Relaxed structures: F-43m GaAs(100) on P4/nmm AgLaOS(001)

2 cells of GaAs(100) on 2 of AgLaOS(001), with [001] along [110]; the film is strained by +1.4% and +1.4% in the plane and −1.4% along its normal. The learned potential PET-MAD placed the film on the substrate, for up to three pairs of terminations. DFT then relaxed up to 6 Å on each side of the interface, with the rest of the substrate held and the rest of the film rigid, and the same atoms of each slab alone.

The interface (8 Ag, 16 As, 16 Ga, 8 La, 8 O and 8 S atoms), relaxed in r2SCAN+rVV10:
64
Lattice="4.0521 4.0521 0 -4.0521 4.0521 0 0 0 53.76" pbc="T T F"
Ag 0.002 4.048 7.456
Ag 0.002 8.1 7.456
S -0.01 2.021 8.659
S -0.01 6.073 8.659
La -2.028 4.052 10.308
La 2.024 4.052 10.308
O 2.026 2.026 11.525
O -0.001 4.051 11.499
O 4.051 4.051 11.499
O 2.025 6.078 11.525
La 0 2.026 12.754
La 0 6.078 12.754
S -2.026 4.052 14.289
S 2.026 4.052 14.289
Ag 0 0 16.027
Ag -2.026 2.026 16.027
Ag 2.026 2.026 16.027
Ag 0 4.052 16.027
S 0 2.026 17.765
S 0 6.078 17.765
La -2.026 4.052 19.301
La 2.026 4.052 19.301
O -2.022 2.038 20.521
O -0.015 4.05 20.529
O -4.041 4.06 20.534
O -2.027 6.062 20.545
La 0.013 6.092 21.739
La 0.001 2.04 21.787
S 2.084 4.061 23.169
S -2.08 3.848 23.567
Ag 0.281 4.558 24.717
Ag 1.948 2.151 24.88
Ga -2.184 2.549 25.466
As -0.058 2.256 26.519
As -0.22 6.327 26.645
Ga -0.13 0.31 28.005
Ga -0.083 4.264 27.996
As -2.135 4.281 29.373
As 1.917 4.264 29.411
Ga 1.92 2.237 30.79
Ga -2.142 2.259 30.779
As -0.111 2.248 32.178
As -0.111 6.301 32.178
Ga -0.111 0.222 33.571
Ga -0.111 4.274 33.571
As -2.137 4.274 34.964
As 1.915 4.274 34.964
Ga -2.137 2.248 36.358
Ga 1.915 2.248 36.358
As -0.111 2.248 37.751
As -0.111 6.301 37.751
Ga -0.111 0.222 39.145
Ga -0.111 4.274 39.145
As -2.137 4.274 40.538
As 1.915 4.274 40.538
Ga -2.137 2.248 41.931
Ga 1.915 2.248 41.931
As -0.114 2.243 43.314
As -0.108 6.296 43.315
Ga -0.107 0.219 44.741
Ga -0.114 4.269 44.74
As -2.134 4.004 46.231
As 1.915 4.535 46.23
Ga 1.916 2.243 46.321

The strained slab of F-43m GaAs(100) alone (16 As and 16 Ga atoms), relaxed in r2SCAN+rVV10:
32
Lattice="4.0521 4.0521 0 -4.0521 4.0521 0 0 0 33.6" pbc="T T F"
Ga -2.132 2.253 6.787
As 0.157 2.254 6.919
As -0.369 6.306 6.92
Ga -0.107 0.228 8.42
Ga -0.106 4.28 8.42
As -2.132 4.281 9.838
As 1.92 4.277 9.839
Ga -2.132 2.253 11.229
Ga 1.92 2.252 11.232
As -0.106 2.251 12.624
As -0.106 6.303 12.624
Ga -0.106 0.225 14.018
Ga -0.106 4.277 14.018
As -2.132 4.277 15.411
As 1.92 4.277 15.411
Ga -2.132 2.251 16.805
Ga 1.92 2.251 16.805
As -0.106 2.251 18.198
As -0.106 6.303 18.198
Ga -0.106 0.225 19.591
Ga -0.106 4.277 19.591
As -2.132 4.277 20.985
As 1.92 4.277 20.985
Ga -2.132 2.251 22.378
Ga 1.92 2.251 22.378
As -0.109 2.245 23.761
As -0.103 6.299 23.761
Ga -0.102 0.221 25.188
Ga -0.109 4.271 25.186
As -2.128 4.006 26.677
As 1.92 4.537 26.677
Ga 1.921 2.246 26.768

The interface (8 Ag, 16 As, 16 Ga, 8 La, 8 O and 8 S atoms), relaxed in r2SCAN+rVV10:
64
Lattice="4.0521 4.0521 0 -4.0521 4.0521 0 0 0 53.76" pbc="T T F"
Ag 0.002 4.048 6.869
Ag 0.002 8.1 6.869
S -0.01 2.021 8.072
S -0.01 6.073 8.072
La -2.028 4.052 9.722
La 2.024 4.052 9.722
O 2.026 2.026 10.938
O -0.001 4.051 10.912
O 4.051 4.051 10.912
O 2.025 6.078 10.938
La 0 2.026 12.167
La 0 6.078 12.167
S -2.026 4.052 13.703
S 2.026 4.052 13.703
Ag 0 0 15.441
Ag -2.026 2.026 15.441
Ag 2.026 2.026 15.441
Ag 0 4.052 15.441
S 0 2.026 17.179
S 0 6.078 17.179
La -2.026 4.052 18.714
La 2.026 4.052 18.714
O -0.001 0.005 19.934
O -2.023 2.026 19.947
O -0.001 4.047 19.934
O 2.021 2.026 19.953
La -0.003 2.026 21.153
La 0 6.078 21.191
S -2.025 4.035 22.824
S 2.027 4.068 22.825
Ag -1.314 2.025 24.336
Ag 1.361 2.025 24.302
As 0.038 6.076 24.324
Ga 0.059 0.059 25.679
Ga 0.059 3.989 25.68
As 2.082 4.048 27.128
As -1.97 4.051 27.128
Ga -1.991 2.024 28.514
Ga -1.952 6.076 28.517
As 0.054 2.024 29.905
As 0.055 6.076 29.927
Ga -3.997 4.05 31.302
Ga 0.055 4.05 31.302
As -1.971 4.05 32.695
As 2.081 4.05 32.695
Ga -1.971 2.024 34.088
Ga -1.971 6.076 34.088
As 0.055 2.024 35.482
As 0.055 6.076 35.482
Ga -3.997 4.05 36.875
Ga 0.055 4.05 36.875
As -1.971 4.05 38.269
As 2.081 4.05 38.269
Ga -1.971 2.024 39.662
Ga -1.971 6.076 39.662
As 0.055 2.024 41.056
As 0.055 6.076 41.056
Ga -3.994 4.027 42.455
Ga 0.058 4.071 42.45
As -1.966 4.044 43.868
As 2.082 4.047 43.866
Ga -1.456 2.018 45.166
Ga 1.567 2.02 45.16
As 0.06 1.985 46.939

The strained slab of F-43m GaAs(100) alone (16 As and 16 Ga atoms), relaxed in r2SCAN+rVV10:
32
Lattice="4.0521 4.0521 0 -4.0521 4.0521 0 0 0 36" pbc="T T F"
As -0.023 6.077 6.537
Ga 0.062 4.585 8.312
Ga 0.062 7.568 8.312
As -1.965 4.042 9.618
As 2.087 4.057 9.617
Ga -1.951 2.023 11.04
Ga -1.991 6.075 11.026
As 0.059 2.022 12.439
As 0.053 6.074 12.421
Ga -3.995 4.047 13.82
Ga 0.057 4.047 13.82
As -1.969 4.047 15.214
As 2.083 4.047 15.214
Ga -1.969 2.021 16.607
Ga -1.969 6.073 16.607
As 0.057 2.021 18.001
As 0.057 6.073 18.001
Ga -3.995 4.047 19.394
Ga 0.057 4.047 19.394
As -1.969 4.047 20.788
As 2.083 4.047 20.788
Ga -1.969 2.021 22.181
Ga -1.969 6.073 22.181
As 0.057 2.021 23.574
As 0.057 6.073 23.574
Ga -3.992 4.025 24.974
Ga 0.06 4.069 24.969
As -1.964 4.041 26.387
As 2.084 4.044 26.385
Ga -1.454 2.016 27.684
Ga 1.568 2.018 27.679
As 0.061 1.983 29.458
